Relaxed point defects in Mg4SeTe3 (Pmn21)

Each is one defect in a periodic cell, named by the atoms that it adds and removes. Nearby atoms may have rearranged, and its site needn't be the most stable one. Unless it was free, the lattice is the bulk crystal's, which may come from another functional.

One Se vacancy (Mg24Se5Te18, charge +2), relaxed in r2SCAN+rVV10:
47
Lattice="0 7.7378 -7.2654 8.9378 0 -7.2654 -8.9378 -7.7378 -7.2654" pbc="T T T"
Mg -0.006 -1.313 -19.262
Te -0.002 1.247 -18.197
Mg -4.498 1.279 -15.676
Mg -2.742 -2.885 -15.641
Mg 4.449 1.342 -15.648
Mg -0.034 1.806 -15.556
Mg 6.85 5.219 -15.449
Te -2.158 -5.245 -14.514
Te -4.544 -1.229 -14.534
Te -2.36 2.549 -14.439
Te 2.276 2.53 -14.411
Mg 2.342 -5.246 -11.794
Mg -4.454 -1.102 -11.761
Mg 6.594 2.514 -11.841
Mg 4.468 6.633 -11.794
Mg -2.348 -5.224 -11.746
Mg 4.48 -1.084 -11.616
Mg -2.367 2.541 -11.639
Mg 2.381 2.543 -11.616
Se -4.473 -6.415 -10.956
Te -6.7 -2.551 -10.982
Te 2.236 5.228 -10.955
Te 6.695 5.172 -10.996
Se -4.497 1.308 -10.928
Te 0.002 1.304 -10.908
Se 4.515 1.357 -10.87
Te 2.334 -2.65 -10.848
Te -2.375 -2.629 -10.772
Mg -0.004 -1.359 -10.441
Mg -6.209 -2.842 -8.347
Mg 4.501 1.295 -8.309
Mg 2.053 5.246 -8.173
Mg 2.292 -2.6 -8.055
Mg 0.016 1.257 -8.11
Mg -2.255 -2.53 -7.964
Se 0.034 -1.328 -7.526
Te -6.755 -5.26 -7.305
Te 4.542 -1.249 -7.288
Te -2.262 2.581 -7.339
Te 2.282 2.607 -7.329
Se -0.019 6.449 -7.291
Te -4.496 -1.144 -7.148
Mg 0.032 -1.311 -4.854
Mg 2.365 2.527 -4.563
Te 0.011 1.254 -3.797
Te -2.185 -2.518 -3.706
Mg -0.009 1.069 -1.037

One Se vacancy (Mg24Se5Te18, charge -2), relaxed in r2SCAN+rVV10:
47
Lattice="0 7.7378 -7.2654 8.9378 0 -7.2654 -8.9378 -7.7378 -7.2654" pbc="T T T"
Mg -0.014 -1.306 -19.164
Te -0.018 1.271 -18.148
Mg 4.425 1.292 -15.596
Mg -4.46 1.332 -15.539
Mg -2.017 -1.997 -15.397
Mg -0.025 -6.509 -15.312
Mg -0.355 0.439 -15.333
Mg 6.774 5.233 -15.323
Mg 1.977 -2.2 -14.857
Te -2.218 -4.941 -14.603
Te 2.058 2.328 -14.586
Te -2.189 2.575 -14.556
Te -4.673 -1.256 -14.523
Mg 0.35 -1.356 -12.503
Mg -2.309 -5.154 -11.799
Mg 2.346 -5.24 -11.757
Mg 4.487 -1.185 -11.761
Mg 2.32 2.446 -11.822
Mg -2.314 2.492 -11.777
Mg 6.57 2.496 -11.776
Mg -4.487 -1.184 -11.722
Mg 4.465 6.655 -11.731
Mg -6.613 -5.094 -11.628
Te -2.072 -2.466 -11.086
Te 0.013 1.135 -10.965
Te 6.636 5.139 -10.966
Se -4.461 -6.365 -10.896
Se -4.449 1.287 -10.921
Se 4.455 1.28 -10.901
Te 2.245 5.129 -10.933
Te 2.327 -2.626 -10.79
Te -6.74 -2.474 -10.642
Mg -1.996 -2.556 -8.273
Mg 4.491 1.434 -8.305
Mg 0.018 1.064 -8.175
Mg 1.997 5.214 -8.133
Mg 2.18 -2.696 -8.037
Te -6.7 -5.09 -7.276
Se 0.084 -1.358 -7.273
Te -4.236 -1.256 -7.277
Te 4.447 -1.183 -7.26
Te -2.222 2.54 -7.309
Te 2.176 2.577 -7.205
Se -0.067 6.486 -7.246
Mg 0.004 -1.334 -4.699
Te -2.205 -2.592 -3.592
Te -0.004 1.244 -3.618

One Se vacancy (Mg24Se5Te18, charge -3, atomic moments summing to 0.2 μB), relaxed in r2SCAN+rVV10:
47
Lattice="0 7.7378 -7.2654 8.9378 0 -7.2654 -8.9378 -7.7378 -7.2654" pbc="T T T"
Mg -0.019 -1.293 -19.111
Te -0.001 1.321 -18.214
Mg 4.414 1.269 -15.598
Mg -4.469 1.37 -15.535
Mg -0.1 0.303 -15.392
Mg 0.006 -6.479 -15.276
Mg 6.771 5.232 -15.325
Mg -1.931 -1.968 -15.234
Mg 1.913 -1.968 -15.004
Te -2.232 -4.958 -14.595
Te -2.103 2.442 -14.562
Te 2.109 2.398 -14.573
Te -4.684 -1.233 -14.545
Mg 0.147 -1.364 -12.602
Mg 2.351 -5.181 -11.803
Mg -2.323 -5.15 -11.796
Mg 4.452 -1.186 -11.768
Mg 2.312 2.437 -11.813
Mg -2.303 2.458 -11.788
Mg 6.573 2.516 -11.764
Mg -4.486 -1.183 -11.75
Mg 4.479 6.61 -11.702
Te -2.148 -2.504 -10.973
Se -4.459 -6.399 -10.9
Te 0.009 1.126 -10.938
Se -4.468 1.298 -10.932
Se 4.461 1.278 -10.898
Te 2.229 5.119 -10.903
Te 6.647 5.133 -10.889
Te 2.259 -2.572 -10.833
Te -6.714 -2.524 -10.741
Mg 4.498 1.424 -8.307
Mg -2.002 -2.653 -8.19
Mg -0.009 1.043 -8.168
Mg 2.2 -2.665 -8.078
Mg 1.976 5.221 -8.096
Te -6.694 -4.969 -7.319
Se 0.083 -1.378 -7.256
Te -4.217 -1.269 -7.266
Te -2.23 2.542 -7.3
Te 4.455 -1.179 -7.243
Te 2.167 2.554 -7.234
Se -0.09 6.501 -7.22
Mg -0.006 -1.346 -4.686
Mg 2.345 2.606 -4.405
Te -2.231 -2.607 -3.596
Te -0.002 1.234 -3.606

One Te vacancy (Mg24Se6Te17, charge +2), relaxed in r2SCAN+rVV10:
47
Lattice="0 7.7378 -7.2654 8.9378 0 -7.2654 -8.9378 -7.7378 -7.2654" pbc="T T T"
Mg 0.018 -1.994 -19.477
Mg -4.507 1.272 -15.59
Mg 4.512 1.297 -15.541
Mg 6.784 5.189 -15.473
Mg -0.029 -6.662 -15.355
Mg -2.136 -2.511 -15.384
Mg 2.124 -2.524 -15.366
Te -4.488 -1.29 -14.557
Te 2.259 2.58 -14.605
Te -2.219 -5.175 -14.537
Se -0.008 -1.37 -14.517
Te -2.3 2.557 -14.527
Mg -0.001 1.141 -14.177
Mg 2.983 -4.89 -11.958
Mg 0.008 -1.512 -11.96
Mg -2.947 -4.888 -11.948
Mg -4.432 -1.1 -11.8
Mg 2.439 2.604 -11.818
Mg 6.56 2.558 -11.76
Mg 4.443 6.622 -11.846
Mg 4.464 -1.059 -11.727
Mg -2.273 2.534 -11.716
Te 0.09 1.191 -11.078
Te 2.224 5.22 -10.969
Se -4.577 -6.457 -10.896
Te -6.633 -2.555 -10.886
Se -4.353 1.277 -10.857
Se 4.47 1.362 -10.903
Te 6.66 5.237 -10.899
Te -2.258 -2.542 -10.805
Te 2.271 -2.543 -10.831
Mg 4.447 1.343 -8.341
Mg 0.014 1.133 -8.193
Mg 2.141 5.176 -8.208
Mg -2.141 -2.511 -8.003
Mg 2.124 -2.486 -8.04
Se 0.001 6.363 -7.366
Te -6.755 -5.203 -7.267
Se -0.009 -1.274 -7.307
Te 4.497 -1.234 -7.332
Te -2.182 2.567 -7.288
Te 2.203 2.563 -7.261
Te -4.501 -1.261 -7.239
Mg -0.02 -1.261 -4.73
Mg 2.238 2.485 -4.459
Te -2.251 -2.548 -3.705
Te -0.08 1.278 -3.59

One Te vacancy (Mg24Se6Te17, charge -2), relaxed in r2SCAN+rVV10:
47
Lattice="0 7.7378 -7.2654 8.9378 0 -7.2654 -8.9378 -7.7378 -7.2654" pbc="T T T"
Mg 0.11 -1.343 -19.118
Te 0.155 1.322 -18.251
Mg 4.306 1.352 -15.722
Mg -0.145 1.161 -15.445
Mg 6.871 5.223 -15.367
Mg -2.037 -2.573 -15.28
Mg 2.135 -3.025 -14.798
Te -1.841 -5.272 -14.618
Te -2.543 2.461 -14.625
Se 0.056 -1.267 -14.528
Te 2.111 2.598 -14.5
Te -4.408 -1.357 -14.45
Mg 2.311 -4.89 -12.395
Mg 0.009 -1.277 -11.956
Mg -2.236 -5.242 -11.83
Mg 4.467 -1.047 -11.767
Mg -2.473 2.503 -11.832
Mg 6.588 2.583 -11.792
Mg -4.566 -1.176 -11.653
Mg 2.308 2.559 -11.707
Mg 4.519 6.661 -11.725
Se -4.663 1.374 -11.05
Se -4.391 -6.392 -10.947
Te -2.234 -2.563 -10.903
Te -0.079 1.319 -10.896
Se 4.473 1.392 -10.882
Te 2.252 5.231 -10.883
Te 2.259 -2.43 -10.804
Te 6.717 5.213 -10.847
Te -6.699 -2.688 -10.597
Mg -5.182 -6.506 -8.337
Mg 4.674 1.382 -8.281
Mg -8.144 -6.652 -8.171
Mg -2.217 -2.592 -8.092
Mg 2.133 -2.464 -8.057
Mg -0.02 1.125 -8.088
Mg 2.169 5.226 -8.061
Se -0.062 -1.339 -7.275
Te -4.509 -1.195 -7.293
Te 4.525 -1.228 -7.251
Te -2.318 2.544 -7.333
Te 2.293 2.517 -7.293
Se 0.045 6.373 -7.192
Mg -0.027 -1.303 -4.696
Mg 2.371 2.498 -4.462
Te -0.043 1.268 -3.724
Te -2.273 -2.566 -3.647

One Mg vacancy (Mg23Se6Te18, charge -2), relaxed in r2SCAN+rVV10:
47
Lattice="0 7.7378 -7.2654 8.9378 0 -7.2654 -8.9378 -7.7378 -7.2654" pbc="T T T"
Mg 0.008 -1.195 -19.179
Te 0.096 1.34 -18.22
Mg 4.444 1.307 -15.694
Mg -0.009 1.111 -15.499
Mg 2.124 -2.613 -15.356
Mg 6.812 5.22 -15.384
Mg 0.087 -6.553 -15.337
Mg -2.106 -2.519 -15.342
Te -2.233 -5.189 -14.518
Se 0.016 -1.305 -14.529
Te -4.455 -1.239 -14.532
Te -2.213 2.545 -14.531
Te 2.216 2.557 -14.524
Mg 0.093 -1.361 -11.916
Mg 2.335 2.514 -11.758
Mg -2.27 -5.269 -11.68
Mg 4.366 -1.161 -11.715
Mg -4.441 -1.029 -11.703
Mg -2.425 2.478 -11.722
Mg 6.593 2.518 -11.741
Mg 4.483 6.615 -11.722
Te 2.259 -2.695 -10.964
Se -4.474 -6.421 -10.898
Te -2.242 -2.563 -10.915
Te -6.69 -2.527 -10.905
Se -4.51 1.349 -10.93
Te -0.01 1.263 -10.904
Se 4.465 1.318 -10.893
Te 2.245 5.175 -10.87
Te 6.716 5.172 -10.89
Mg -4.547 -6.352 -8.293
Mg 2.11 -2.55 -8.25
Mg 4.464 1.316 -8.308
Mg -2.152 -2.541 -8.122
Mg -0.016 1.114 -8.123
Mg 2.13 5.233 -8.061
Se 0.003 -1.331 -7.283
Te 4.445 -1.27 -7.257
Te -4.474 -1.24 -7.266
Te -2.244 2.556 -7.264
Se -0.013 6.436 -7.263
Te -6.705 -5.173 -7.153
Te 2.21 2.556 -7.237
Mg -0.007 -1.341 -4.701
Mg 2.341 2.553 -4.418
Te -2.257 -2.554 -3.641
Te -0.008 1.236 -3.635

One Mg vacancy (Mg23Se6Te18, charge -1, atomic moments summing to 0.6 μB), relaxed in r2SCAN+rVV10:
47
Lattice="0 7.7378 -7.2654 8.9378 0 -7.2654 -8.9378 -7.7378 -7.2654" pbc="T T T"
Mg 0.043 -1.228 -19.205
Te 0.095 1.374 -18.266
Mg 4.47 1.319 -15.705
Mg 0.031 1.152 -15.486
Mg -4.525 1.354 -15.521
Mg -2.134 -2.51 -15.356
Mg 6.807 5.203 -15.378
Mg 0.021 -6.584 -15.338
Mg 2.119 -2.56 -15.313
Se -0.007 -1.281 -14.561
Te -2.254 -5.175 -14.529
Te -4.475 -1.249 -14.506
Te -2.201 2.543 -14.546
Te 2.247 2.543 -14.521
Mg 0.024 -1.359 -11.963
Mg -2.325 -5.23 -11.708
Mg 4.431 -1.191 -11.738
Mg -4.464 -1.015 -11.688
Mg -2.381 2.454 -11.728
Mg 2.355 2.504 -11.748
Mg 6.601 2.528 -11.73
Mg 4.468 6.624 -11.734
Te 2.22 -2.671 -10.953
Se -4.514 1.388 -10.95
Se -4.479 -6.419 -10.866
Te -6.686 -2.54 -10.856
Te -2.261 -2.549 -10.907
Te 0.025 1.23 -10.894
Se 4.478 1.287 -10.902
Te 2.253 5.165 -10.879
Te 6.721 5.212 -10.898
Mg 4.452 1.312 -8.321
Mg 2.105 -2.572 -8.189
Mg -2.141 -2.539 -8.118
Mg -0.011 1.109 -8.109
Mg 2.125 5.222 -8.081
Se 0.004 -1.337 -7.278
Te 4.441 -1.27 -7.274
Te -4.466 -1.238 -7.274
Te -2.236 2.547 -7.253
Se -0.012 6.422 -7.265
Te 2.211 2.557 -7.241
Te -6.747 -5.18 -7.137
Mg 0.006 -1.336 -4.696
Mg 2.349 2.552 -4.44
Te -2.228 -2.585 -3.639
Te 0.007 1.246 -3.623

One interstitial Se atom (Mg24Se7Te18, charge -2), relaxed in r2SCAN+rVV10:
49
Lattice="0 7.7378 -7.2654 8.9378 0 -7.2654 -8.9378 -7.7378 -7.2654" pbc="T T T"
Mg 0.316 -1.14 -18.961
Mg 2.315 2.282 -18.838
Se 2.237 0.054 -17.204
Mg 0.208 1.065 -15.786
Mg 4.283 1.231 -15.839
Mg 2.16 -2.327 -15.684
Mg -2.191 -2.42 -15.387
Mg 6.916 5.167 -15.285
Mg -0.008 -6.547 -15.122
Te -2.08 2.501 -14.75
Te -2.385 -5.091 -14.64
Se -0.023 -1.308 -14.59
Te 2.222 2.636 -14.465
Te -4.516 -1.171 -14.427
Mg 0.009 -1.383 -12.03
Mg -2.013 2.625 -11.988
Mg -2.801 -4.946 -11.868
Mg 4.496 -1.253 -11.74
Mg 2.426 2.526 -11.726
Mg 6.645 2.502 -11.746
Mg 4.609 6.542 -11.719
Mg -4.726 -0.905 -11.535
Te -0.492 -6.192 -11.246
Te -6.615 -3.074 -11.139
Se -4.091 1.603 -11.104
Se 4.515 1.235 -10.967
Se -4.567 -6.542 -10.864
Te 2.226 -2.649 -10.885
Te -2.366 -2.354 -10.934
Te 0.129 1.196 -10.943
Te 6.864 5.177 -10.915
Te 2.33 5.17 -10.822
Mg 4.425 1.262 -8.413
Mg -4.544 -6.341 -8.261
Mg -2.088 -2.555 -8.164
Mg -0.116 1.09 -8.175
Mg 2.157 -2.51 -8.109
Mg 2.141 5.22 -7.993
Te 2.157 2.456 -7.372
Te 4.53 -1.268 -7.26
Te -2.329 2.494 -7.278
Te -6.725 -5.031 -7.181
Te -4.382 -1.297 -7.233
Se 0.022 -1.32 -7.244
Se 0.05 6.44 -7.114
Mg 0.058 -1.358 -4.653
Mg 2.212 2.102 -4.602
Te -2.146 -2.575 -3.57
Te -0.093 1.128 -3.472

One interstitial Se atom (Mg24Se7Te18, charge -1, atomic moments summing to 0.6 μB), loosely relaxed in r2SCAN+rVV10:
49
Lattice="0 7.7378 -7.2654 8.9378 0 -7.2654 -8.9378 -7.7378 -7.2654" pbc="T T T"
Mg 0.238 -1.159 -19.022
Mg 2.339 2.387 -18.927
Te -0.387 1.589 -18.446
Se 2.094 -0.128 -17.314
Mg 4.294 1.187 -15.821
Mg 0.121 1.017 -15.685
Mg 2.115 -2.456 -15.524
Mg -4.489 1.369 -15.537
Mg -2.186 -2.483 -15.361
Mg 6.876 5.16 -15.307
Mg -0.008 -6.606 -15.216
Te -2.097 2.518 -14.686
Te -2.333 -5.145 -14.585
Se -0.042 -1.343 -14.54
Te -4.517 -1.205 -14.469
Te 2.208 2.57 -14.545
Mg 0.019 -1.329 -11.981
Mg -2.062 2.643 -11.917
Mg -2.723 -4.884 -11.826
Mg 2.426 2.534 -11.777
Mg 6.635 2.528 -11.779
Mg 4.496 -1.18 -11.737
Mg 4.612 6.554 -11.737
Mg -4.649 -0.898 -11.641
Te -6.569 -3.008 -11.055
Se -4.173 1.592 -11.071
Se -4.475 -6.509 -10.868
Te 2.245 -2.601 -10.905
Te -2.341 -2.311 -10.897
Te 0.125 1.25 -10.925
Se 4.514 1.289 -10.947
Te 2.328 5.183 -10.871
Te 6.854 5.182 -10.888
Mg 4.434 1.275 -8.384
Mg -2.102 -2.538 -8.129
Mg 2.143 -2.532 -8.13
Mg -0.083 1.112 -8.149
Mg 2.122 5.22 -8.057
Se 0.023 -1.318 -7.263
Te 4.503 -1.275 -7.269
Te -2.335 2.485 -7.302
Te 2.182 2.5 -7.319
Te -6.72 -5.124 -7.222
Te -4.435 -1.307 -7.242
Se 0.033 6.414 -7.137
Mg 0.054 -1.343 -4.682
Mg 2.284 2.102 -4.57
Te -2.164 -2.532 -3.586
Te -0.07 1.171 -3.527

One interstitial Te atom (Mg24Se6Te19, charge -2), loosely relaxed in r2SCAN+rVV10:
49
Lattice="0 7.7378 -7.2654 8.9378 0 -7.2654 -8.9378 -7.7378 -7.2654" pbc="T T T"
Mg 0.265 -1.169 -19.017
Mg 2.314 2.383 -18.879
Te 2.215 0.051 -17.262
Mg 0.069 1.126 -15.751
Mg 4.392 1.301 -15.799
Mg 2.154 -2.449 -15.679
Mg -2.172 -2.435 -15.385
Mg 6.918 5.176 -15.278
Mg -0.047 -6.555 -15.111
Te -2.142 2.546 -14.707
Te -2.41 -5.092 -14.633
Se -0.021 -1.315 -14.588
Te -4.498 -1.179 -14.45
Te 2.22 2.627 -14.462
Mg 0.006 -1.379 -12.041
Mg -1.968 2.661 -11.953
Mg -2.881 -4.923 -11.858
Mg 4.51 -1.25 -11.744
Mg 2.444 2.542 -11.729
Mg 6.661 2.489 -11.728
Mg 4.614 6.52 -11.715
Mg -4.622 -0.879 -11.616
Te -0.576 -6.167 -11.254
Te -6.586 -3.133 -11.183
Se -4.042 1.66 -11.09
Te 0.156 1.198 -10.957
Se 4.524 1.236 -10.979
Se -4.593 -6.58 -10.858
Te 2.23 -2.609 -10.873
Te -2.346 -2.34 -10.917
Te 6.862 5.155 -10.91
Te 2.33 5.167 -10.804
Mg 4.431 1.245 -8.431
Mg -4.551 -6.358 -8.275
Mg -0.09 1.07 -8.199
Mg -2.106 -2.521 -8.147
Mg 2.155 -2.523 -8.094
Mg 2.15 5.19 -7.97
Te 2.168 2.43 -7.382
Te 4.531 -1.278 -7.256
Te -2.263 2.505 -7.257
Te -6.742 -5.072 -7.185
Te -4.4 -1.286 -7.226
Se 0.024 -1.325 -7.233
Se 0.057 6.433 -7.128
Mg 0.064 -1.363 -4.643
Mg 2.195 2.052 -4.61
Te -2.142 -2.552 -3.548
Te -0.102 1.111 -3.447

One interstitial Te atom (Mg24Se6Te19, charge -1, atomic moments summing to 0.6 μB), relaxed in r2SCAN+rVV10:
49
Lattice="0 7.7378 -7.2654 8.9378 0 -7.2654 -8.9378 -7.7378 -7.2654" pbc="T T T"
Mg 0.183 -1.212 -19.091
Mg 2.36 2.436 -18.936
Te 2.087 -0.094 -17.335
Mg 4.381 1.262 -15.783
Mg 0.001 1.08 -15.631
Mg -4.517 1.363 -15.56
Mg 2.115 -2.519 -15.525
Mg -2.174 -2.491 -15.362
Mg 6.875 5.162 -15.31
Mg -0.043 -6.602 -15.186
Te -2.166 2.565 -14.67
Te -2.365 -5.142 -14.584
Se -0.045 -1.343 -14.538
Te -4.504 -1.205 -14.498
Te 2.196 2.574 -14.533
Mg 0.026 -1.342 -11.99
Mg -2.013 2.673 -11.907
Mg -2.792 -4.864 -11.825
Mg 2.435 2.536 -11.776
Mg 6.647 2.502 -11.754
Mg 4.505 -1.188 -11.743
Mg -4.56 -0.869 -11.703
Mg 4.61 6.528 -11.735
Te -0.457 -6.124 -11.19
Te -6.515 -3.067 -11.088
Se -4.114 1.636 -11.066
Se 4.516 1.278 -10.956
Se -4.49 -6.547 -10.874
Te 2.253 -2.587 -10.891
Te -2.324 -2.303 -10.889
Te 0.143 1.238 -10.937
Te 2.328 5.172 -10.858
Te 6.847 5.154 -10.887
Mg 4.427 1.255 -8.398
Mg -0.066 1.095 -8.168
Mg -2.111 -2.499 -8.122
Mg 2.141 -2.536 -8.113
Mg 2.135 5.194 -8.045
Te 4.507 -1.287 -7.265
Te -2.287 2.495 -7.277
Te 2.185 2.475 -7.33
Te -6.736 -5.145 -7.209
Te -4.443 -1.287 -7.237
Se 0.027 -1.317 -7.247
Se 0.037 6.404 -7.168
Mg 0.064 -1.339 -4.664
Mg 2.274 2.07 -4.579
Te -2.156 -2.517 -3.577
Te -0.069 1.159 -3.496

One interstitial Mg atom (Mg25Se6Te18, charge +1, atomic moments summing to 0.3 μB), relaxed in r2SCAN+rVV10:
49
Lattice="0 7.7378 -7.2654 8.9378 0 -7.2654 -8.9378 -7.7378 -7.2654" pbc="T T T"
Mg -0.013 -1.368 -19.241
Mg 2.315 2.418 -18.899
Te -0.041 1.196 -18.157
Mg -4.473 1.226 -15.649
Mg 4.467 1.336 -15.569
Mg -0.047 -6.689 -15.413
Mg -2.148 -2.562 -15.401
Mg 2.035 -2.527 -15.439
Mg 0.022 1.059 -15.393
Mg 6.819 5.179 -15.366
Te -2.201 -5.2 -14.528
Te -4.477 -1.288 -14.534
Se -0.038 -1.346 -14.528
Te -2.227 2.536 -14.526
Te 2.207 2.519 -14.527
Mg 0.002 -1.357 -11.959
Mg -2.359 -5.249 -11.754
Mg -4.468 -1.191 -11.75
Mg 6.618 2.514 -11.752
Mg 4.467 6.586 -11.778
Mg 2.356 2.526 -11.738
Mg 4.478 -1.068 -11.616
Mg -2.311 2.437 -11.624
Se -4.477 -6.453 -10.929
Te -6.704 -2.593 -10.911
Te -2.235 -2.601 -10.911
Te 2.242 -2.603 -10.9
Te 0.042 1.206 -10.894
Se 4.483 1.351 -10.888
Te 2.247 5.165 -10.907
Te 6.684 5.155 -10.912
Se -4.467 1.207 -10.847
Mg 4.479 1.324 -8.312
Mg -2.039 -2.516 -8.171
Mg 2.148 -2.556 -8.103
Mg 0.033 1.091 -8.107
Mg 2.118 5.18 -8.127
Te -6.718 -5.208 -7.257
Se 0.032 -1.342 -7.271
Te 4.479 -1.268 -7.301
Te -2.209 2.512 -7.275
Te 2.231 2.542 -7.262
Se 0.006 6.384 -7.275
Te -4.471 -1.304 -7.229
Mg -4.468 -3.839 -5.965
Mg 0.02 -1.337 -4.697
Mg 2.342 2.494 -4.487
Te -2.22 -2.582 -3.63
Te 0.006 1.228 -3.645

Se in place of one Mg atom (Mg23Se7Te18, charge -2), relaxed in r2SCAN+rVV10:
48
Lattice="0 7.7378 -7.2654 8.9378 0 -7.2654 -8.9378 -7.7378 -7.2654" pbc="T T T"
Mg 0 -1.117 -19.239
Te 0.017 1.395 -18.222
Mg -4.288 1.252 -15.64
Mg 4.391 1.444 -15.584
Mg 6.784 5.255 -15.384
Mg -0.008 -6.472 -15.269
Mg -2.074 -2.33 -15.309
Te -2.384 -5.143 -14.664
Te -4.585 -1.292 -14.58
Te 2.076 2.502 -14.64
Se -0.745 -0.212 -14.467
Te -2.133 2.513 -14.546
Se 0.313 -2.532 -14.289
Mg -0.069 -1.137 -12.09
Mg -2.255 -5.139 -11.871
Mg 2.31 2.576 -11.925
Mg 2.304 -5.078 -11.792
Mg 4.44 -1.072 -11.777
Mg -4.421 -1.003 -11.807
Mg -2.339 2.565 -11.805
Mg 6.599 2.621 -11.676
Mg 4.505 6.676 -11.735
Se -4.411 -6.348 -10.959
Te -6.671 -2.46 -11.004
Se 4.431 1.388 -10.969
Te -2.245 -2.484 -10.917
Te 2.212 -2.411 -10.866
Se -4.478 1.423 -10.918
Te 2.257 5.219 -10.933
Te 6.744 5.282 -10.869
Te 0.005 1.381 -10.814
Mg 4.352 1.314 -8.392
Mg -6.465 -2.611 -8.265
Mg -2.021 -2.589 -8.134
Mg 2.159 -2.608 -8.074
Mg -0.052 1.142 -8.074
Mg 2.028 5.223 -8.144
Te -6.518 -5.257 -7.336
Te -4.311 -1.182 -7.303
Te 4.451 -1.225 -7.262
Se -0.05 6.49 -7.305
Se 0.044 -1.295 -7.248
Te -2.254 2.618 -7.215
Te 2.165 2.581 -7.237
Mg 0.003 -1.25 -4.673
Mg 2.369 2.585 -4.449
Te -2.258 -2.495 -3.644
Te 0.014 1.323 -3.589

Se in place of one Mg atom (Mg23Se7Te18, charge -4), loosely relaxed in r2SCAN+rVV10:
48
Lattice="0 7.7378 -7.2654 8.9378 0 -7.2654 -8.9378 -7.7378 -7.2654" pbc="T T T"
Mg 2.292 2.373 -19.026
Mg -0.06 -1.379 -18.508
Te -0.058 1.348 -18.105
Se -0.274 -1.558 -15.794
Mg 4.374 1.324 -15.723
Mg -2.458 -2.695 -15.633
Mg -4.428 1.361 -15.475
Mg 6.779 5.286 -15.429
Mg -0.027 -6.658 -15.269
Mg 2.058 -2.235 -14.979
Mg 0.177 0.725 -14.779
Te -2.329 -5.239 -14.533
Te -4.583 -1.273 -14.549
Te 2.227 2.633 -14.509
Te -2.111 2.497 -14.448
Se 1.466 -0.704 -12.923
Mg 3.968 -1.085 -12.025
Mg 2.054 1.632 -11.972
Mg 6.431 2.373 -11.792
Mg -2.306 -5.077 -11.706
Mg -4.193 -1.298 -11.731
Mg -2.509 2.784 -11.652
Mg 4.295 6.708 -11.679
Mg -6.584 -5.135 -11.588
Te 6.4 5.024 -11.151
Te -1.811 -2.462 -11.08
Se -4.452 1.161 -11.029
Se 4.346 1.25 -10.861
Te 2.224 5.142 -10.859
Se -4.435 -6.347 -10.808
Te -6.477 -2.535 -10.81
Te 2.909 -3.076 -10.503
Te -0.223 1.814 -10.548
Mg -1.938 -2.636 -8.336
Mg 4.328 1.321 -8.314
Mg 1.942 5.234 -8.109
Mg 2.145 -2.47 -8.027
Mg -0.094 1.173 -7.968
Te -4.196 -1.288 -7.466
Te -6.734 -5.101 -7.276
Te -2.376 2.603 -7.27
Se 0.025 -1.29 -7.22
Te 4.445 -1.162 -7.179
Te 2.171 2.59 -7.107
Se -0.084 6.42 -7.057
Mg 0.051 -1.318 -4.614
Te -2.337 -2.24 -3.693
Te -0.041 1.316 -3.577

Se in place of one Mg atom (Mg23Se7Te18, charge -1, atomic moments summing to 0.6 μB), relaxed in r2SCAN+rVV10:
48
Lattice="0 7.7378 -7.2654 8.9378 0 -7.2654 -8.9378 -7.7378 -7.2654" pbc="T T T"
Mg 0.039 -1.098 -19.253
Te 0.026 1.389 -18.175
Mg -4.294 1.283 -15.654
Mg 4.314 1.335 -15.593
Mg -2.123 -2.633 -15.479
Mg 0.032 -6.583 -15.397
Mg 6.813 5.227 -15.34
Te -2.315 -5.297 -14.647
Te -4.382 -1.276 -14.572
Se -0.463 0.291 -14.465
Te 2.002 2.451 -14.54
Se 0.144 -2.225 -14.402
Te -2.209 2.614 -14.433
Mg -0.057 -1.035 -12.081
Mg -2.214 -5.13 -11.855
Mg 2.268 -5.098 -11.835
Mg 4.432 -1.093 -11.761
Mg -4.41 -1.008 -11.778
Mg 2.284 2.576 -11.782
Mg 4.506 6.688 -11.777
Mg -2.369 2.605 -11.655
Mg 6.575 2.582 -11.717
Se -4.371 -6.343 -10.962
Te -6.655 -2.467 -11.025
Se 4.422 1.363 -10.953
Te 6.754 5.264 -10.976
Te -2.207 -2.457 -10.942
Te 2.171 -2.431 -10.927
Se -4.533 1.421 -10.909
Te 2.295 5.236 -10.894
Te -0.026 1.405 -10.713
Mg 4.36 1.234 -8.384
Mg -6.575 -2.636 -8.286
Mg -2.039 -2.515 -8.163
Mg 2.066 -2.623 -8.147
Mg 2.164 5.234 -8.104
Mg -0.055 1.167 -7.968
Te -6.57 -5.26 -7.373
Te -4.392 -1.253 -7.296
Te 4.406 -1.319 -7.289
Se 0.025 6.44 -7.309
Se 0.029 -1.3 -7.231
Te -2.347 2.57 -7.242
Te 2.222 2.582 -7.239
Mg 0.022 -1.29 -4.656
Mg 2.41 2.58 -4.461
Te 0.025 1.321 -3.671
Te -2.256 -2.46 -3.597
